Relaxed structures from a DFT study of a Si dangling bond (backed by three C) near the interface of SiO2 on the polar faces of 4H-SiC (model 3)

They can include metastable forms and reference structures, such as a clean host or a free molecule. Learned potentials proposed many of the starting structures, and made any amorphous part.

A reaction's end (C91H9O62Si119, charge +1), relaxed in HSE06:
281
Lattice="11.0972 0 0 -0.4268 11.089 0 -0.2774 0.1456 26.3739" pbc="T T T"
C 4.115 4.494 0.61
C 3.27 7.485 0.594
C 8.029 0.789 0.679
C 5.025 1.526 0.709
C 10.125 3.013 0.739
C 7.13 3.765 0.683
C 5.505 9.646 0.687
C 0.035 0.055 0.757
C 1.953 2.183 0.755
C 1.149 5.221 0.753
C 9.292 5.969 0.8
C 6.307 6.71 0.769
C 0.33 8.173 0.8
C 8.509 8.981 0.822
C 2.408 10.412 0.84
Si 3.709 2.751 1.242
Si 9.769 1.265 1.282
Si 6.733 2.028 1.314
Si 0.723 3.498 1.344
Si 8.844 4.244 1.327
Si 5.842 4.982 1.307
Si 2.861 5.74 1.269
Si 5.007 7.941 1.306
Si 4.183 10.885 1.287
Si -0.109 6.457 1.374
Si 8.025 7.205 1.353
Si 2.026 8.659 1.378
Si 10.226 9.447 1.413
Si 7.172 10.183 1.372
Si 1.622 0.545 1.628
C 9.726 1.276 3.206
C 6.724 2.022 3.204
C 3.718 2.761 3.17
C 0.743 3.498 3.237
C 8.851 4.237 3.221
C 5.854 4.98 3.198
C 2.881 5.73 3.182
C 8.012 7.216 3.238
C 5.005 7.941 3.204
C 7.163 10.162 3.245
C 4.165 10.888 3.203
C -0.101 6.459 3.258
C 2.037 8.666 3.265
C 10.174 9.426 3.29
C 1.611 0.543 3.419
Si 6.298 0.298 3.846
Si 8.436 2.509 3.836
Si 5.433 3.255 3.818
Si 2.455 4.002 3.828
Si 7.572 5.474 3.836
Si 4.58 6.215 3.83
Si 6.719 8.432 3.848
Si 3.342 1.048 3.886
Si 0.307 1.793 3.907
Si 10.561 4.736 3.86
Si 1.607 6.944 3.87
Si 9.723 7.696 3.879
Si 3.74 9.169 3.861
Si 0.765 9.885 3.946
Si 8.876 10.652 3.873
C 6.299 0.293 5.742
C 8.434 2.511 5.737
C 5.44 3.255 5.72
C 2.46 4 5.734
C 7.575 5.474 5.735
C 4.584 6.216 5.73
C 6.719 8.427 5.744
C 3.327 1.045 5.774
C 0.318 1.788 5.789
C 10.57 4.739 5.756
C 1.609 6.95 5.765
C 9.718 7.695 5.772
C 3.737 9.173 5.758
C 0.759 9.9 5.821
C 8.867 10.647 5.766
Si 6.721 2.022 6.343
Si 5.863 4.983 6.343
Si 1.609 0.553 6.399
Si 9.711 1.284 6.378
Si 3.739 2.774 6.364
Si 0.756 3.514 6.381
Si 8.861 4.242 6.351
Si 2.885 5.72 6.37
Si -0.097 6.464 6.383
Si 8.006 7.199 6.361
Si 5.011 7.935 6.365
Si 2.039 8.668 6.405
Si 10.142 9.415 6.407
Si 7.154 10.148 6.364
Si 4.17 10.894 6.378
C 6.719 2.018 8.231
C 3.731 2.772 8.249
C 8.87 4.247 8.238
C 5.86 4.984 8.234
C 8.012 7.202 8.25
C 1.604 0.554 8.297
C 9.715 1.28 8.258
C 0.76 3.514 8.275
C 2.881 5.724 8.266
C -0.09 6.475 8.278
C 5.008 7.932 8.259
C 2.034 8.674 8.299
C 10.144 9.419 8.302
C 7.155 10.14 8.257
C 4.161 10.891 8.264
Si 7.154 3.752 8.826
Si 10.988 0.058 8.922
Si 8.007 0.783 8.851
Si 5.001 1.537 8.862
Si 2.039 2.283 8.912
Si 10.146 3.003 8.867
Si 4.15 4.488 8.88
Si 1.179 5.239 8.907
Si 9.3 5.978 8.87
Si 6.306 6.71 8.855
Si 3.305 7.437 8.914
Si 0.329 8.195 8.937
Si 8.442 8.915 8.907
Si 5.442 9.657 8.872
Si 2.455 10.402 8.909
C 8.001 0.771 10.729
C 7.159 3.755 10.693
C 6.315 6.714 10.739
C 10.98 0.067 10.838
C 4.99 1.537 10.75
C 2.042 2.291 10.825
C 10.146 2.992 10.75
C 4.141 4.49 10.778
C 1.174 5.244 10.814
C 9.319 5.982 10.761
C 3.296 7.433 10.833
C 8.453 8.906 10.828
C 5.439 9.651 10.764
C 2.452 10.408 10.808
C 0.335 8.21 10.863
Si 6.717 2.023 11.268
Si 8.878 4.245 11.295
Si 5.869 4.983 11.29
Si 1.604 0.563 11.429
Si 9.665 1.295 11.416
Si 0.736 3.517 11.405
Si 8.023 7.156 11.404
Si 5.02 7.918 11.365
Si 7.152 10.144 11.359
Si 4.167 10.896 11.375
Si 3.756 2.78 11.459
Si 2.869 5.701 11.47
Si -0.087 6.48 11.455
Si 2.047 8.7 11.481
Si 10.15 9.441 11.497
C 6.713 2 13.082
C 8.905 4.259 13.119
C 5.851 4.99 13.109
C 1.603 0.597 13.316
C 0.703 3.526 13.288
C 5.028 7.884 13.264
C 7.138 10.117 13.252
C 4.189 10.891 13.266
C 9.605 1.306 13.351
C 3.792 2.788 13.445
C 2.862 5.682 13.439
C -0.064 6.495 13.389
C 8.024 7.109 13.351
C 2.082 8.729 13.424
C 10.157 9.467 13.466
Si 6.739 8.362 13.721
Si 6.317 0.345 13.759
Si 0.237 1.804 13.836
Si 8.279 2.661 13.843
Si 3.354 1.032 13.912
Si 5.642 3.302 13.873
Si 10.508 4.764 13.887
Si 7.529 5.251 13.86
Si 4.629 6.132 13.855
Si 3.849 9.176 13.928
Si 2.382 3.915 14.037
Si 1.652 7.005 14.038
Si 9.718 7.695 13.979
Si 8.786 10.668 13.977
Si 0.81 10.006 14.062
C 7.155 3.73 15.089
O 6.452 0.547 15.382
O 0.082 1.872 15.447
O 3.422 0.834 15.532
O 10.186 4.844 15.513
O 4.887 5.982 15.47
H 9.617 7.686 15.476
O 6.727 8.214 15.482
O 4.277 9.143 15.568
O 8.444 10.62 15.62
O 2.042 3.636 15.667
O 1.78 7.224 15.673
O 1.008 10.252 15.706
H 7.611 8.129 15.876
H 7.16 3.723 16.173
Si 7.125 11.127 16.438
Si 1.004 2.654 16.513
Si 2.39 0.176 16.59
Si 5.48 8.776 16.561
Si 10.504 4.89 17.098
Si 4.707 6.027 17.065
Si 1.858 6.765 17.225
O 1.698 1.454 17.325
O 6.349 9.928 17.258
O 7.931 1.197 17.458
O -0.009 3.436 17.5
O 0.589 5.874 17.473
O 3.176 5.879 17.464
O 5.225 7.523 17.512
O 5.516 4.856 17.785
O 2.726 10.536 17.799
O 9.326 5.518 18.019
O 1.836 7.844 18.421
Si 7.624 1.666 18.96
O 7.053 3.174 18.979
Si 5.743 4.094 19.198
O 10.522 7.652 19.418
Si 2.592 10.537 19.419
Si 9.629 6.283 19.452
O 4.486 3.171 19.614
O 6.547 0.678 19.668
Si 0.922 8.221 19.725
O 9.016 1.594 19.773
O 1.171 9.831 19.823
O 3.849 9.619 19.896
O 3.076 0.945 20.045
O 8.175 6.714 19.985
O 6.012 5.218 20.318
O 10.402 5.182 20.361
O 5.871 7.863 20.5
Si 3.856 2.185 20.751
Si 6.782 6.559 20.783
Si 4.78 8.937 21.034
O 1.367 7.63 21.171
Si 6.291 0.601 21.283
Si 9.072 1.673 21.384
O 5.038 1.54 21.649
O 2.94 3.063 21.737
O 5.596 10.161 21.727
O 9.447 3.167 21.809
Si 10.364 4.486 21.821
O 10.125 0.633 22.008
O 7.612 1.242 21.958
O 3.811 8.147 22.038
O 2.804 5.71 22.091
Si 2.476 7.283 22.305
O 0.712 4.149 22.421
O 7.127 6.381 22.352
Si 2.31 4.261 22.617
O 9.641 5.53 22.793
O 8.763 9.623 23.278
Si 8.255 5.987 23.433
Si 9.505 11.051 23.46
O 2.029 7.601 23.862
O -0.124 11.042 24.128
O 2.712 4.188 24.197
O 8.666 7.268 24.303
Si 8.07 8.733 24.437
O 9.019 0.818 24.467
O 7.745 4.915 24.495
O 6.464 8.627 24.537
O 5.271 4.116 24.623
O 7.148 2.43 24.674
O 3.972 9.102 24.697
O 5.954 11.106 24.682
O 4.075 6.398 24.769
Si 3.913 4.816 25.114
Si 3.175 7.728 25.059
Si 7.589 0.991 25.201
Si 6.751 3.873 25.204
Si 5.391 9.674 25.206
Si 0.824 0.4 25.578
O 1.365 1.97 25.73
O 8.552 9.411 25.812
O 1.744 10.557 25.807
H 4.754 1.654 25.985
H 9.883 3.182 26.015
H 0.817 5.358 26.03
H 6.049 6.858 26.048
H 9.046 6.133 26.085
H 0.051 8.33 26.077

A reaction's end (C91H9O62Si119, charge +1), relaxed in HSE06:
281
Lattice="11.0972 0 0 -0.4268 11.089 0 -0.2774 0.1456 26.3739" pbc="T T T"
C 4.116 4.495 0.61
C 3.27 7.485 0.595
C 8.029 0.789 0.679
C 5.025 1.526 0.708
C 10.126 3.014 0.738
C 7.131 3.766 0.683
C 5.504 9.646 0.687
C 0.035 0.056 0.756
C 1.953 2.183 0.754
C 1.15 5.221 0.753
C 9.292 5.969 0.799
C 6.307 6.71 0.769
C 0.33 8.174 0.799
C 8.508 8.98 0.821
C 2.408 10.413 0.839
Si 3.71 2.751 1.24
Si 9.768 1.265 1.28
Si 6.734 2.028 1.312
Si 0.723 3.498 1.343
Si 8.845 4.244 1.325
Si 5.843 4.982 1.305
Si 2.862 5.74 1.268
Si 5.007 7.941 1.305
Si 4.183 10.885 1.286
Si -0.109 6.457 1.372
Si 8.025 7.206 1.352
Si 2.026 8.66 1.377
Si 10.226 9.447 1.411
Si 7.172 10.183 1.371
Si 1.622 0.545 1.627
C 9.727 1.276 3.205
C 6.724 2.022 3.203
C 3.719 2.762 3.169
C 0.744 3.499 3.236
C 8.851 4.237 3.22
C 5.855 4.98 3.198
C 2.882 5.731 3.182
C 8.013 7.216 3.237
C 5.006 7.941 3.203
C 7.163 10.163 3.244
C 4.165 10.888 3.202
C -0.1 6.46 3.257
C 2.037 8.667 3.265
C 10.174 9.427 3.289
C 1.612 0.544 3.418
Si 6.298 0.298 3.844
Si 8.436 2.509 3.834
Si 5.433 3.256 3.816
Si 2.456 4.002 3.826
Si 7.572 5.475 3.834
Si 4.581 6.215 3.829
Si 6.719 8.432 3.846
Si 3.343 1.049 3.884
Si 0.308 1.794 3.905
Si 10.562 4.736 3.858
Si 1.608 6.944 3.868
Si 9.723 7.697 3.877
Si 3.74 9.17 3.859
Si 0.766 9.886 3.943
Si 8.877 10.653 3.87
C 6.299 0.294 5.74
C 8.435 2.511 5.735
C 5.44 3.256 5.719
C 2.461 4.001 5.733
C 7.575 5.475 5.734
C 4.585 6.216 5.729
C 6.719 8.428 5.742
C 3.329 1.046 5.773
C 0.319 1.788 5.787
C 10.571 4.739 5.755
C 1.611 6.951 5.764
C 9.719 7.695 5.77
C 3.739 9.174 5.757
C 0.76 9.901 5.819
C 8.867 10.648 5.765
Si 6.722 2.022 6.342
Si 8.862 4.242 6.348
Si 5.864 4.983 6.341
Si 1.611 0.554 6.397
Si 9.712 1.285 6.376
Si 3.74 2.774 6.363
Si 0.757 3.514 6.378
Si 2.887 5.721 6.368
Si -0.096 6.464 6.378
Si 8.006 7.2 6.357
Si 5.012 7.936 6.363
Si 2.041 8.67 6.402
Si 10.143 9.416 6.402
Si 7.154 10.149 6.361
Si 4.171 10.895 6.376
C 6.72 2.019 8.229
C 3.733 2.773 8.249
C 8.871 4.247 8.235
C 5.861 4.985 8.233
C 8.013 7.202 8.247
C 1.606 0.555 8.297
C 9.716 1.281 8.256
C 0.762 3.514 8.273
C 2.883 5.724 8.265
C -0.089 6.475 8.276
C 5.009 7.933 8.257
C 2.037 8.675 8.296
C 10.145 9.42 8.299
C 7.155 10.141 8.253
C 4.162 10.892 8.262
Si 7.155 3.752 8.824
Si 10.99 0.061 8.915
Si 8.007 0.783 8.85
Si 5.002 1.537 8.863
Si 2.041 2.284 8.912
Si 10.147 3.003 8.865
Si 4.152 4.489 8.88
Si 1.182 5.238 8.9
Si 9.299 5.976 8.862
Si 6.306 6.711 8.852
Si 3.307 7.438 8.913
Si 0.332 8.197 8.926
Si 8.441 8.917 8.899
Si 5.443 9.658 8.874
Si 2.458 10.403 8.908
C 8.002 0.77 10.726
C 4.991 1.537 10.749
C 10.148 2.993 10.748
C 7.161 3.756 10.691
C 6.313 6.715 10.737
C -0.114 0.072 10.836
C 2.043 2.292 10.825
C 4.142 4.491 10.779
C 1.178 5.241 10.811
C 9.316 5.983 10.756
C 3.297 7.434 10.829
C 8.453 8.907 10.821
C 5.441 9.651 10.762
C 2.454 10.408 10.807
C 0.339 8.211 10.857
Si 6.718 2.022 11.268
Si 8.877 4.242 11.296
Si 5.872 4.982 11.292
Si 1.611 0.564 11.43
Si 9.661 1.297 11.415
Si 0.736 3.515 11.405
Si -0.084 6.475 11.418
Si 8.014 7.16 11.386
Si 5.021 7.923 11.377
Si 7.149 10.144 11.37
Si 4.171 10.895 11.382
Si 3.76 2.781 11.462
Si 2.875 5.706 11.472
Si 2.056 8.701 11.482
Si 10.15 9.447 11.46
C 6.714 2.001 13.078
C 8.906 4.258 13.121
C 5.858 4.993 13.109
C 7.14 10.116 13.247
C 1.605 0.596 13.314
C 9.61 1.305 13.343
C 0.705 3.53 13.289
C 5.033 7.884 13.252
C 4.192 10.89 13.269
C 3.794 2.789 13.445
C 2.862 5.685 13.439
C -0.059 6.495 13.391
C 8.024 7.11 13.359
C 2.089 8.731 13.424
C 10.156 9.468 13.486
Si 9.716 7.702 13.718
Si 6.323 0.343 13.764
Si 0.238 1.803 13.834
Si 8.278 2.654 13.845
Si 6.731 8.371 13.828
Si 3.362 1.031 13.915
Si 5.646 3.304 13.874
Si 10.503 4.752 13.893
Si 7.531 5.243 13.873
Si 4.637 6.143 13.857
Si 2.387 3.918 14.041
Si 1.67 7.015 14.043
Si 3.869 9.17 13.955
Si 8.762 10.679 13.99
Si 0.832 10.007 14.065
C 7.161 3.725 15.091
O 6.468 0.562 15.376
O 0.082 1.874 15.442
O 3.417 0.837 15.534
O 10.199 4.879 15.518
O 4.875 5.941 15.461
O 6.738 8.243 15.452
O 4.258 9.134 15.58
O 8.464 10.666 15.621
O 2.039 3.636 15.666
O 1.733 7.219 15.678
O 1.008 10.249 15.707
H 9.178 7.76 15.831
H 9.941 7.748 15.855
H 7.159 3.713 16.175
Si 7.12 11.107 16.448
Si 1.004 2.649 16.512
Si 5.574 8.734 16.481
Si 2.396 0.173 16.596
Si 10.512 4.888 17.111
Si 4.728 6.038 17.06
Si 1.869 6.763 17.235
O 1.694 1.451 17.323
O 6.322 9.94 17.257
O 7.928 1.193 17.459
O -0.017 3.426 17.493
O 0.606 5.859 17.493
O 3.189 5.889 17.454
O 5.245 7.52 17.487
O 5.511 4.845 17.78
O 2.714 10.534 17.809
O 9.332 5.522 18.02
O 1.828 7.848 18.423
Si 7.619 1.66 18.957
O 7.05 3.17 18.98
Si 5.74 4.09 19.193
O 10.519 7.652 19.421
Si 2.589 10.535 19.428
Si 9.627 6.282 19.459
O 4.483 3.167 19.616
O 6.544 0.678 19.674
Si 0.919 8.221 19.731
O 9.012 1.595 19.775
O 1.167 9.83 19.833
O 3.842 9.62 19.909
O 8.177 6.703 20
O 3.07 0.945 20.05
O 6.006 5.214 20.315
O 10.408 5.178 20.358
O 5.87 7.859 20.512
Si 3.856 2.183 20.754
Si 6.777 6.552 20.784
Si 4.78 8.936 21.038
O 1.364 7.625 21.175
Si 6.29 0.6 21.287
Si 9.068 1.675 21.384
O 5.034 1.538 21.655
O 2.939 3.063 21.74
O 5.596 10.159 21.734
O 9.446 3.168 21.814
Si 10.366 4.485 21.82
O 10.122 0.635 22.009
O 7.61 1.241 21.965
O 3.809 8.148 22.045
O 2.804 5.709 22.095
Si 2.475 7.283 22.306
O 0.712 4.149 22.426
O 7.118 6.367 22.356
Si 2.311 4.26 22.618
O 9.643 5.538 22.785
O 8.76 9.623 23.279
Si 8.255 5.983 23.429
Si 9.502 11.052 23.458
O 2.026 7.601 23.865
O -0.127 11.04 24.127
O 2.715 4.187 24.199
O 8.659 7.265 24.302
Si 8.067 8.731 24.435
O 9.018 0.819 24.47
O 7.762 4.904 24.495
O 6.462 8.626 24.539
O 5.278 4.129 24.621
O 7.138 2.427 24.677
O 3.968 9.105 24.699
O 5.953 11.104 24.684
O 4.075 6.401 24.771
Si 3.915 4.819 25.112
Si 3.173 7.73 25.058
Si 7.587 0.99 25.2
Si 6.756 3.875 25.203
Si 5.389 9.673 25.206
Si 0.822 0.4 25.576
O 1.363 1.97 25.729
O 8.552 9.408 25.811
O 1.742 10.558 25.807
H 4.756 1.654 25.984
H 9.883 3.183 26.015
H 0.818 5.359 26.029
H 6.049 6.859 26.048
H 9.045 6.134 26.084
H 0.052 8.331 26.077
